Computed properties of Ta3Fe8Sn (R3m)

The starting structure is a guess, made by putting other elements into another crystal's structure, and relaxing or resizing it with learned potentials.

How was it computed?
PBEsol: plane-wave DFT (VASP), gave the structure
PET-OMat-S: machine-learned potential, relaxed for itself
r2SCAN: meta-GGA DFT (VASP), at the PBEsol geometry

Computing times, on virtual CPUs of a shared AMD EPYC server
Method | k-points | One run
PBEsol (VASP) | 7×7×7 | not given
r2SCAN (VASP) | 7×7×7 | not given
mBEEF (VASP) | 7×7×7 | not given
MS-PBEl (VASP) | 7×7×7 | not given
PET-OMat-S | n/a | under 1 s on 1 CPU
PBEsol+DMFT (w2dynamics) | 8×8×8 | 18 min on 16 CPUs
One run is the wall time to compute the 12-atom cell from scratch, at fixed geometry with those k-points, plus any analysis of its bands, orbitals and charges, which differs between methods. DMFT's k-points and times are for primitive cells, which can have fewer atoms, and one run covers its bands and all the iterations of its loop.

The density of states is a broadened average over interpolated bands, and can be 20% or more from the value at the Fermi level itself. Bulk Ta3Fe8Sn was computed with parallel spins. At its relaxed geometry under PBEsol, one antiparallel start ends about 95 meV per magnetic atom higher, and no other order was tried.

Where are the atoms?
data_Ta3Fe8Sn
_symmetry_space_group_name_H-M 'R3m'
_symmetry_Int_Tables_number 160
_cell_length_a 4.773
_cell_length_b 4.773
_cell_length_c 23.369
_cell_angle_alpha 90
_cell_angle_beta 90
_cell_angle_gamma 120
loop_
_atom_site_label
_atom_site_fract_x
_atom_site_fract_y
_atom_site_fract_z
Fe1 0 0 0.3114
Fe2 0 0 0.811
Fe3 0.002 0.501 0.0626
Fe4 0.3327 0.1664 0.2262
Sn1 0 0 0.6245
Ta1 0 0 0.9988
Ta2 0 0 0.1229
Ta3 0 0 0.4986

What is known of its stability?
At 0 K, PET-OMat-S finds no imaginary vibration in a supercell of 48 atoms.

What does the calculation predict?
Formation energy (eV/atom): PBEsol gives −0.199, PET-OMat-S gives −0.157
Spin moment per atom (μB): PBEsol gives 0.98, r2SCAN gives 1.29
Volume per atom (Å³): PBEsol gives 12.81, PET-OMat-S gives 13.40
Bulk modulus (GPa): PET-OMat-S gives 136
Density of states within 0.4 eV of E_F (states/eV per atom): PBEsol gives 1.02, r2SCAN gives 0.74

It has no band gap in PBEsol, and the states at the Fermi level are mainly Fe d. Dynamical mean-field theory (PBEsol+DMFT in w2dynamics; U = 6.6 eV and J = 0.82 eV on Fe d) describes the paramagnet at 600 K. Such results depend on U and J. The paramagnet is a metal whose quasiparticles are damped, so its mass enhancement is rough. It has a mass enhancement of 2.1 and unscreened d moments of up to 0.9 μB.